Relaxed structures from a DFT study of the etch step PF3(g) → F (on 1 Ti) + PF2 (on 1 O and 1 Ti) (PF3 breaking its P-F bond) on bare anatase TiO2(101)

They can include metastable forms, forms that only their symmetry keeps from distorting, and reference structures, such as a clean host or a free molecule. Many lattices were held, and may come from another functional. Learned potentials proposed many of the starting structures, and made any amorphous part.

A slab (3 F, 96 O, 1 P and 48 Ti atoms), relaxed in r2SCAN+rVV10 with the first 36 atoms held:
148
Lattice="11.3252 0 0 0 10.2475 0 0 0 30" pbc="T T F"
O 3.773 1.525 6
O 7.548 1.525 6
O 11.323 1.525 6
O 1.885 6.649 6
O 5.661 6.649 6
O 9.436 6.649 6
O 1.886 3.627 6.66
O 5.661 3.627 6.66
O 9.436 3.627 6.66
O 3.773 8.751 6.66
O 7.548 8.751 6.66
O 11.323 8.751 6.66
Ti 3.774 3.12 6.878
Ti 7.549 3.12 6.878
Ti 11.324 3.12 6.878
Ti 1.886 8.243 6.878
Ti 5.661 8.243 6.878
Ti 9.436 8.243 6.878
Ti 3.773 0.345 7.408
Ti 7.548 0.345 7.408
Ti 11.323 0.345 7.408
O 3.773 5.083 7.402
O 7.548 5.083 7.402
O 11.323 5.083 7.402
Ti 1.885 5.469 7.408
Ti 5.66 5.469 7.408
Ti 9.435 5.469 7.408
O 1.886 10.207 7.402
O 5.661 10.207 7.402
O 9.436 10.207 7.402
O 3.773 2.171 8.378
O 7.549 2.171 8.378
O 11.324 2.171 8.378
O 1.886 7.295 8.378
O 5.661 7.295 8.378
O 9.436 7.295 8.378
O 1.885 5.04 9.454
O 5.66 5.041 9.452
O 9.436 5.041 9.452
O 3.773 10.166 9.452
O 7.548 10.165 9.451
O 11.323 10.166 9.452
Ti 3.772 1.671 10.322
Ti 7.548 1.671 10.322
Ti 11.323 1.671 10.322
Ti 1.885 6.792 10.322
Ti 5.66 6.795 10.322
Ti 9.435 6.795 10.322
O 1.885 2.071 10.372
O 5.66 2.072 10.371
O 9.435 2.072 10.371
O 3.772 7.195 10.372
O 7.548 7.195 10.37
O 11.323 7.195 10.372
O 3.772 3.566 10.947
O 7.547 3.566 10.946
O 11.323 3.566 10.946
O 1.885 8.69 10.943
O 5.66 8.69 10.944
O 9.435 8.69 10.944
Ti 1.885 3.951 10.997
Ti 5.66 3.953 10.992
Ti 9.435 3.953 10.992
Ti 3.772 9.075 10.991
Ti 7.548 9.076 10.99
Ti 11.323 9.076 10.992
O 3.77 0.611 11.845
O 7.547 0.61 11.843
O 11.323 0.612 11.845
O 1.884 5.733 11.846
O 5.659 5.736 11.844
O 9.434 5.735 11.844
O 1.884 3.528 12.971
O 5.656 3.533 12.961
O 9.438 3.533 12.962
O 3.771 8.656 12.96
O 7.547 8.655 12.96
O 11.322 8.656 12.96
Ti 3.771 0.193 13.813
Ti 7.546 0.192 13.812
Ti 11.321 0.194 13.813
Ti 1.883 5.31 13.815
Ti 5.658 5.317 13.815
Ti 9.433 5.317 13.814
O 1.883 0.58 13.865
O 5.658 0.58 13.861
O 9.434 0.58 13.86
O 3.77 5.701 13.862
O 7.546 5.703 13.86
O 11.322 5.702 13.86
O 3.771 2.07 14.447
O 7.546 2.074 14.428
O 1.883 7.195 14.437
O 5.658 7.196 14.438
O 9.433 7.196 14.438
O 11.321 2.069 14.45
Ti 1.883 2.47 14.505
Ti 5.659 2.474 14.484
Ti 9.433 2.474 14.485
Ti 3.769 7.596 14.483
Ti 7.546 7.598 14.484
Ti 11.322 7.596 14.483
O 3.771 9.35 15.349
O 7.545 9.352 15.349
O 11.32 9.35 15.349
O 1.882 4.229 15.359
O 5.656 4.231 15.352
O 9.433 4.231 15.352
O 5.676 1.985 16.429
O 9.413 1.985 16.43
O 3.768 7.103 16.431
O 7.545 7.102 16.434
O 11.321 7.103 16.431
O 1.889 1.977 16.454
Ti 1.88 3.813 17.396
Ti 5.655 3.812 17.396
Ti 9.432 3.813 17.395
O 3.768 4.203 17.393
O 7.543 4.203 17.394
O 11.319 4.204 17.392
Ti 3.773 8.939 17.387
Ti 7.545 8.93 17.395
Ti 11.317 8.941 17.386
O 1.883 9.334 17.389
O 5.66 9.323 17.38
O 9.428 9.322 17.383
Ti 5.665 1.034 17.924
Ti 9.427 1.036 17.927
Ti 3.768 6.162 17.934
Ti 7.544 6.157 17.934
Ti 11.319 6.165 17.935
Ti 1.885 1.022 17.964
O 3.785 0.536 18.13
O 11.307 0.539 18.119
O 7.545 0.522 18.163
O 1.881 5.656 18.161
O 5.655 5.653 18.159
O 9.432 5.654 18.159
O 5.651 2.634 18.803
O 9.434 2.636 18.802
O 1.875 2.654 18.821
O 3.772 7.766 18.801
O 7.542 7.758 18.806
O 11.319 7.768 18.801
F 1.872 0.31 20.218
F 0.217 1.745 21.143
P 1.729 1.426 21.388
F 1.534 0.376 22.539

A slab (3 F, 96 O, 1 P and 48 Ti atoms), relaxed in r2SCAN+rVV10 with the first 36 atoms held:
148
Lattice="11.3252 0 0 0 10.2475 0 0 0 30" pbc="T T F"
O 3.773 1.525 6
O 7.548 1.525 6
O 11.323 1.525 6
O 1.885 6.649 6
O 5.661 6.649 6
O 9.436 6.649 6
O 1.886 3.627 6.66
O 5.661 3.627 6.66
O 9.436 3.627 6.66
O 3.773 8.751 6.66
O 7.548 8.751 6.66
O 11.323 8.751 6.66
Ti 3.774 3.12 6.878
Ti 7.549 3.12 6.878
Ti 11.324 3.12 6.878
Ti 1.886 8.243 6.878
Ti 5.661 8.243 6.878
Ti 9.436 8.243 6.878
Ti 3.773 0.345 7.408
Ti 7.548 0.345 7.408
Ti 11.323 0.345 7.408
O 3.773 5.083 7.402
O 7.548 5.083 7.402
O 11.323 5.083 7.402
Ti 1.885 5.469 7.408
Ti 5.66 5.469 7.408
Ti 9.435 5.469 7.408
O 1.886 10.207 7.402
O 5.661 10.207 7.402
O 9.436 10.207 7.402
O 3.773 2.171 8.378
O 7.549 2.171 8.378
O 11.324 2.171 8.378
O 1.886 7.295 8.378
O 5.661 7.295 8.378
O 9.436 7.295 8.378
O 9.439 5.043 9.449
O 1.889 5.037 9.46
O 5.66 5.041 9.451
O 3.775 10.166 9.455
O 7.55 10.165 9.45
O 11.323 10.164 9.459
Ti -0.001 1.663 10.322
Ti 3.779 1.67 10.321
Ti 7.551 1.671 10.321
Ti 1.886 6.787 10.301
Ti 5.663 6.798 10.32
Ti 9.439 6.798 10.319
O 1.888 2.071 10.37
O 5.663 2.073 10.371
O 9.439 2.07 10.371
O 0.003 7.195 10.373
O 3.771 7.194 10.374
O 7.551 7.198 10.367
O 0.002 3.565 10.943
O 7.551 3.566 10.946
O 1.887 8.689 10.943
O 5.661 8.691 10.944
O 9.44 8.691 10.947
O 3.775 3.565 10.95
Ti 1.886 3.927 11.019
Ti 5.664 3.955 10.994
Ti 9.441 3.951 10.99
Ti 0.004 9.073 11.011
Ti 3.77 9.075 10.998
Ti 7.55 9.076 10.993
O 3.765 0.62 11.848
O 7.55 0.613 11.84
O 1.881 5.732 11.843
O 5.666 5.741 11.838
O 9.439 5.74 11.839
O 0.015 0.617 11.853
O 1.885 3.523 13.002
O 5.654 3.545 12.962
O 9.462 3.539 12.951
O 0.005 8.663 12.977
O 3.772 8.671 12.961
O 7.553 8.665 12.96
Ti 1.886 5.328 13.744
Ti -0.001 0.198 13.822
Ti 3.788 0.209 13.812
Ti 7.555 0.204 13.809
Ti 5.664 5.336 13.809
Ti 9.438 5.335 13.801
O 3.772 5.726 13.838
O 7.55 5.722 13.848
O 1.892 0.602 13.903
O 5.664 0.595 13.86
O 9.446 0.593 13.854
O 0.006 5.71 13.871
O 7.553 2.091 14.4
O 1.887 7.207 14.441
O 5.664 7.212 14.432
O 9.441 7.205 14.441
O 0.008 2.077 14.493
O 3.781 2.077 14.482
Ti 5.67 2.494 14.491
Ti 9.439 2.487 14.48
Ti 0.007 7.6 14.522
Ti 3.769 7.602 14.484
Ti 7.552 7.611 14.491
Ti 1.893 2.438 14.6
O 9.407 4.248 15.326
O 1.922 4.285 15.349
O 5.648 4.259 15.346
O 3.773 9.369 15.345
O 7.555 9.372 15.343
O 0.004 9.365 15.357
O 5.728 2.026 16.429
O 9.387 2.013 16.416
O 3.794 7.139 16.423
O 7.553 7.128 16.439
O 11.316 7.136 16.474
O 1.913 2.102 16.595
Ti 1.877 3.925 17.201
O 11.315 4.297 17.254
Ti 5.662 3.852 17.395
Ti 9.445 3.866 17.359
O 3.771 4.236 17.41
O 7.549 4.247 17.372
Ti 3.818 8.997 17.364
Ti 7.559 8.95 17.402
Ti 11.287 8.962 17.393
O 9.429 9.345 17.369
O 1.883 9.429 17.406
O 5.681 9.35 17.362
Ti 5.69 1.078 17.929
Ti 9.421 1.088 17.928
Ti 3.785 6.217 17.939
Ti 7.554 6.182 17.945
Ti 0.002 6.19 18.012
O 3.826 0.596 18.061
O 11.277 0.579 18.103
O 1.905 5.725 18.106
O 7.558 0.544 18.182
Ti 1.871 0.91 18.195
O 5.666 5.689 18.164
O 9.433 5.684 18.169
O 5.665 2.677 18.801
O 9.466 2.698 18.773
O 3.788 7.829 18.782
O 7.553 7.791 18.811
O 11.318 7.824 18.824
O 1.639 2.926 18.963
F 1.969 0.535 19.931
F 0.234 4.699 19.985
P 1.318 3.524 20.401
F 0.225 2.513 20.901

A slab (3 F, 96 O, 1 P and 48 Ti atoms), relaxed in r2SCAN+rVV10 with the first 36 atoms held:
148
Lattice="11.3252 0 0 0 10.2475 0 0 0 30" pbc="T T F"
O 3.773 1.525 6
O 7.548 1.525 6
O 11.323 1.525 6
O 1.885 6.649 6
O 5.661 6.649 6
O 9.436 6.649 6
O 1.886 3.627 6.66
O 5.661 3.627 6.66
O 9.436 3.627 6.66
O 3.773 8.751 6.66
O 7.548 8.751 6.66
O 11.323 8.751 6.66
Ti 3.774 3.12 6.878
Ti 7.549 3.12 6.878
Ti 11.324 3.12 6.878
Ti 1.886 8.243 6.878
Ti 5.661 8.243 6.878
Ti 9.436 8.243 6.878
Ti 3.773 0.345 7.408
Ti 7.548 0.345 7.408
Ti 11.323 0.345 7.408
O 3.773 5.083 7.402
O 7.548 5.083 7.402
O 11.323 5.083 7.402
Ti 1.885 5.469 7.408
Ti 5.66 5.469 7.408
Ti 9.435 5.469 7.408
O 1.886 10.207 7.402
O 5.661 10.207 7.402
O 9.436 10.207 7.402
O 3.773 2.171 8.378
O 7.549 2.171 8.378
O 11.324 2.171 8.378
O 1.886 7.295 8.378
O 5.661 7.295 8.378
O 9.436 7.295 8.378
O 1.886 5.037 9.455
O 5.661 5.039 9.452
O 9.437 5.039 9.452
O 3.774 10.165 9.45
O 7.548 10.165 9.45
O 11.323 10.165 9.45
Ti -0.001 1.67 10.32
Ti 3.773 1.671 10.321
Ti 7.549 1.67 10.321
Ti 1.886 6.788 10.322
Ti 5.662 6.792 10.322
Ti 9.437 6.791 10.322
O 1.886 2.07 10.371
O 5.661 2.07 10.371
O 9.436 2.07 10.371
O -0.001 7.191 10.371
O 3.773 7.192 10.37
O 7.549 7.192 10.37
O -0.001 3.564 10.947
O 3.773 3.564 10.948
O 7.549 3.564 10.947
O 1.886 8.688 10.938
O 5.661 8.688 10.94
O 9.437 8.688 10.941
Ti 1.886 3.949 11
Ti 5.661 3.951 10.992
Ti 9.437 3.951 10.993
Ti -0.001 9.072 10.988
Ti 3.772 9.071 10.986
Ti 7.548 9.073 10.988
O 0 0.609 11.844
O 3.772 0.61 11.843
O 7.548 0.609 11.842
O 1.886 5.729 11.847
O 5.662 5.732 11.844
O 9.435 5.732 11.844
O 1.885 3.521 12.975
O 5.659 3.528 12.964
O 9.439 3.528 12.963
O 0.001 8.652 12.954
O 3.771 8.651 12.952
O 7.549 8.652 12.956
Ti -0.001 0.192 13.807
Ti 3.772 0.193 13.804
Ti 7.548 0.19 13.81
Ti 1.885 5.3 13.818
Ti 5.664 5.309 13.816
Ti 9.436 5.311 13.817
O 1.886 0.574 13.868
O 5.661 0.578 13.858
O 9.437 0.58 13.857
O -0.001 5.695 13.86
O 3.772 5.694 13.858
O 7.548 5.695 13.862
O 3.773 2.065 14.45
O 7.548 2.07 14.433
O 1.886 7.19 14.433
O 5.661 7.192 14.427
O 9.436 7.191 14.431
O -0.001 2.065 14.451
Ti 1.885 2.466 14.516
Ti 5.661 2.47 14.489
Ti 9.435 2.469 14.487
Ti 0 7.589 14.475
Ti 3.772 7.586 14.469
Ti 7.549 7.595 14.48
O 3.78 9.343 15.338
O 7.549 9.347 15.345
O 11.315 9.344 15.341
O 1.886 4.224 15.364
O 5.659 4.227 15.355
O 9.437 4.228 15.355
O 5.673 1.981 16.434
O 9.42 1.982 16.431
O 3.778 7.095 16.419
O 7.546 7.098 16.429
O 11.321 7.098 16.424
O 1.887 1.972 16.468
Ti 1.884 3.798 17.41
Ti 5.658 3.808 17.402
Ti 9.437 3.809 17.401
O -0.001 4.199 17.402
O 3.772 4.202 17.401
O 7.547 4.198 17.401
Ti 3.772 8.947 17.353
Ti 7.547 8.926 17.391
Ti 11.323 8.942 17.368
O 1.885 9.33 17.352
O 5.664 9.319 17.373
O 9.431 9.318 17.377
Ti 5.666 1.029 17.931
Ti 9.429 1.029 17.926
Ti 0.001 6.163 17.929
Ti 3.769 6.162 17.924
Ti 7.547 6.154 17.93
Ti 1.884 1.022 17.99
O 3.786 0.524 18.128
O 11.309 0.529 18.124
O 7.547 0.518 18.16
O 1.886 5.658 18.156
O 5.656 5.655 18.155
O 9.437 5.655 18.153
O 1.885 2.642 18.829
O 5.656 2.629 18.806
O 9.437 2.628 18.804
O 0.013 7.771 18.795
O 3.749 7.778 18.79
O 7.547 7.754 18.803
F 1.87 10.168 20.127
P 2.247 8.897 21.06
F 3.714 9.359 21.364
F 1.577 9.486 22.353

A slab (3 F, 96 O, 1 P and 48 Ti atoms), relaxed in r2SCAN+rVV10 with the first 36 atoms held:
148
Lattice="11.3252 0 0 0 10.2475 0 0 0 30" pbc="T T F"
O 3.773 1.525 6
O 7.548 1.525 6
O 11.323 1.525 6
O 1.885 6.649 6
O 5.661 6.649 6
O 9.436 6.649 6
O 1.886 3.627 6.66
O 5.661 3.627 6.66
O 9.436 3.627 6.66
O 3.773 8.751 6.66
O 7.548 8.751 6.66
O 11.323 8.751 6.66
Ti 3.774 3.12 6.878
Ti 7.549 3.12 6.878
Ti 11.324 3.12 6.878
Ti 1.886 8.243 6.878
Ti 5.661 8.243 6.878
Ti 9.436 8.243 6.878
Ti 3.773 0.345 7.408
Ti 7.548 0.345 7.408
Ti 11.323 0.345 7.408
O 3.773 5.083 7.402
O 7.548 5.083 7.402
O 11.323 5.083 7.402
Ti 1.885 5.469 7.408
Ti 5.66 5.469 7.408
Ti 9.435 5.469 7.408
O 1.886 10.207 7.402
O 5.661 10.207 7.402
O 9.436 10.207 7.402
O 3.773 2.171 8.378
O 7.549 2.171 8.378
O 11.324 2.171 8.378
O 1.886 7.295 8.378
O 5.661 7.295 8.378
O 9.436 7.295 8.378
O 3.774 10.164 9.45
O 7.548 10.164 9.449
O 11.323 10.164 9.449
O 1.886 5.037 9.453
O 5.661 5.038 9.451
O 9.437 5.038 9.451
Ti -0.001 1.669 10.32
Ti 3.773 1.668 10.322
Ti 7.549 1.668 10.322
Ti 1.888 6.786 10.322
Ti 5.661 6.79 10.322
Ti 9.436 6.79 10.322
O 1.886 2.068 10.371
O 5.661 2.068 10.371
O 9.436 2.068 10.37
O -0.001 7.189 10.371
O 3.774 7.189 10.371
O 7.549 7.19 10.37
O -0.001 3.563 10.946
O 3.773 3.562 10.945
O 7.549 3.563 10.945
O 1.887 8.686 10.937
O 5.661 8.687 10.94
O 9.437 8.687 10.938
Ti 1.886 3.947 10.998
Ti 5.661 3.949 10.991
Ti 9.436 3.949 10.99
Ti -0.001 9.069 10.985
Ti 3.772 9.072 10.987
Ti 7.548 9.071 10.987
O 0 0.606 11.843
O 3.772 0.606 11.844
O 7.55 0.606 11.842
O 1.887 5.727 11.846
O 5.662 5.729 11.844
O 9.435 5.729 11.843
O 0.001 8.646 12.95
O 1.886 3.517 12.971
O 5.659 3.524 12.961
O 9.439 3.523 12.961
O 3.771 8.646 12.954
O 7.549 8.647 12.955
Ti 0 0.188 13.802
Ti 3.773 0.183 13.81
Ti 7.548 0.185 13.809
Ti 1.888 5.296 13.817
Ti 5.663 5.305 13.816
Ti 9.436 5.304 13.816
O 1.887 0.568 13.867
O 5.662 0.571 13.856
O 9.438 0.572 13.856
O 0 5.688 13.856
O 3.773 5.689 13.86
O 7.549 5.689 13.86
O 0 2.059 14.447
O 3.774 2.06 14.445
O 7.549 2.064 14.43
O 1.886 7.184 14.432
O 5.662 7.186 14.428
O 9.436 7.186 14.427
Ti 1.887 2.459 14.51
Ti 5.66 2.464 14.485
Ti 9.435 2.463 14.484
Ti 0 7.581 14.467
Ti 3.773 7.584 14.475
Ti 7.548 7.589 14.478
O 3.782 9.337 15.342
O 7.548 9.34 15.344
O 11.318 9.335 15.337
O 1.886 4.217 15.36
O 5.661 4.219 15.354
O 9.438 4.22 15.354
O 5.673 1.97 16.429
O 9.421 1.973 16.428
O 3.776 7.088 16.423
O 7.549 7.088 16.427
O 11.318 7.087 16.419
O 1.891 1.964 16.46
Ti 0.001 8.933 17.349
Ti 1.886 3.789 17.405
Ti 5.66 3.796 17.399
Ti 9.441 3.798 17.4
O -0.001 4.193 17.396
O 3.773 4.183 17.401
O 7.552 4.185 17.4
Ti 3.771 8.924 17.379
Ti 7.547 8.913 17.39
O 1.887 9.32 17.353
O 5.664 9.305 17.38
O 9.433 9.307 17.373
Ti 5.665 1.016 17.924
Ti 9.427 1.016 17.92
Ti 3.771 6.148 17.926
Ti 7.549 6.141 17.927
Ti 0.003 6.155 17.926
Ti 1.893 1.013 17.98
O 3.785 0.517 18.13
O 11.312 0.515 18.121
O 1.885 5.646 18.149
O 5.661 5.641 18.15
O 7.549 0.507 18.156
O 9.441 5.644 18.155
O 1.877 2.632 18.824
O 5.662 2.615 18.803
O 9.446 2.613 18.803
O 7.551 7.741 18.802
O 0.022 7.77 18.789
O 3.761 7.751 18.794
F 1.847 10.222 20.144
P 0.652 9.675 21.09
F 1.347 8.33 21.474
F 1.083 0.251 22.354

A slab (3 F, 96 O, 1 P and 48 Ti atoms), relaxed in r2SCAN+rVV10 with the first 36 atoms held:
148
Lattice="11.3252 0 0 0 10.2475 0 0 0 30" pbc="T T F"
O 3.773 1.525 6
O 7.548 1.525 6
O 11.323 1.525 6
O 1.885 6.649 6
O 5.661 6.649 6
O 9.436 6.649 6
O 1.886 3.627 6.66
O 5.661 3.627 6.66
O 9.436 3.627 6.66
O 3.773 8.751 6.66
O 7.548 8.751 6.66
O 11.323 8.751 6.66
Ti 3.774 3.12 6.878
Ti 7.549 3.12 6.878
Ti 11.324 3.12 6.878
Ti 1.886 8.243 6.878
Ti 5.661 8.243 6.878
Ti 9.436 8.243 6.878
Ti 3.773 0.345 7.408
Ti 7.548 0.345 7.408
Ti 11.323 0.345 7.408
O 3.773 5.083 7.402
O 7.548 5.083 7.402
O 11.323 5.083 7.402
Ti 1.885 5.469 7.408
Ti 5.66 5.469 7.408
Ti 9.435 5.469 7.408
O 1.886 10.207 7.402
O 5.661 10.207 7.402
O 9.436 10.207 7.402
O 3.773 2.171 8.378
O 7.549 2.171 8.378
O 11.324 2.171 8.378
O 1.886 7.295 8.378
O 5.661 7.295 8.378
O 9.436 7.295 8.378
O 5.661 5.038 9.45
O 9.437 5.038 9.45
O 3.774 10.163 9.45
O 7.549 10.163 9.449
O 11.323 10.163 9.449
O 1.886 5.037 9.452
Ti 3.773 1.668 10.322
Ti 7.549 1.667 10.322
Ti 11.324 1.667 10.321
Ti 1.888 6.787 10.321
Ti 5.661 6.791 10.322
Ti 9.437 6.791 10.322
O 1.886 2.067 10.37
O 5.662 2.067 10.371
O 9.436 2.067 10.371
O -0.001 7.19 10.371
O 3.773 7.189 10.371
O 7.549 7.19 10.37
O -0.001 3.562 10.943
O 3.773 3.562 10.943
O 7.549 3.563 10.943
O 1.887 8.686 10.939
O 5.661 8.686 10.94
O 9.437 8.686 10.94
Ti 1.885 3.946 10.995
Ti 5.661 3.948 10.989
Ti 9.436 3.949 10.988
Ti 0 9.071 10.987
Ti 3.772 9.073 10.987
Ti 7.548 9.07 10.986
O 0.001 0.605 11.843
O 3.773 0.605 11.844
O 7.549 0.604 11.843
O 1.885 5.726 11.845
O 5.662 5.728 11.843
O 9.436 5.728 11.843
O 1.887 3.517 12.967
O 5.661 3.522 12.958
O 9.44 3.522 12.959
O 0 8.645 12.955
O 3.772 8.645 12.956
O 7.549 8.644 12.955
Ti 0 0.18 13.81
Ti 3.773 0.178 13.812
Ti 7.548 0.182 13.81
Ti 1.887 5.296 13.815
Ti 5.664 5.304 13.814
Ti 9.438 5.302 13.815
O 1.888 0.564 13.865
O 5.662 0.567 13.857
O 9.439 0.567 13.858
O -0.001 5.686 13.86
O 3.773 5.687 13.859
O 7.55 5.688 13.859
O 0.001 2.058 14.441
O 3.775 2.058 14.442
O 7.55 2.061 14.427
O 1.887 7.182 14.431
O 5.662 7.183 14.43
O 9.437 7.184 14.43
Ti 1.886 2.457 14.501
Ti 5.659 2.461 14.48
Ti 9.436 2.46 14.479
Ti 3.772 7.581 14.476
Ti 7.549 7.587 14.477
Ti 11.324 7.583 14.475
O 3.779 9.334 15.346
O 7.548 9.336 15.346
O 11.322 9.335 15.345
O 1.886 4.212 15.357
O 5.66 4.214 15.351
O 9.437 4.214 15.351
O 5.678 1.963 16.425
O 9.43 1.964 16.424
O -0.001 7.083 16.424
O 3.773 7.083 16.424
O 7.55 7.082 16.426
O 1.887 1.955 16.452
Ti 1.885 3.784 17.398
Ti 5.66 3.788 17.394
Ti 9.439 3.789 17.395
O 3.773 4.175 17.395
O 7.55 4.176 17.394
O 11.322 4.179 17.393
Ti 0.001 8.915 17.381
Ti 3.775 8.914 17.383
Ti 7.55 8.904 17.391
O 1.887 9.31 17.377
O 5.665 9.295 17.385
O 9.435 9.298 17.379
Ti 5.67 1.01 17.92
Ti 9.43 1.009 17.916
Ti 0 6.14 17.925
Ti 3.771 6.138 17.924
Ti 7.549 6.132 17.925
Ti 1.899 1.003 17.967
O 3.788 0.513 18.121
O 1.885 5.634 18.148
O 5.661 5.631 18.146
O 9.437 5.631 18.15
O 7.551 0.5 18.152
O 11.311 0.504 18.15
O 1.879 2.627 18.818
O 5.662 2.606 18.8
O 9.44 2.605 18.8
O 0.002 7.743 18.796
O 3.77 7.738 18.795
O 7.551 7.73 18.801
F 1.858 0.178 20.195
P 0.682 0.657 21.2
F 0.171 9.468 21.549
F 1.619 0.864 22.438
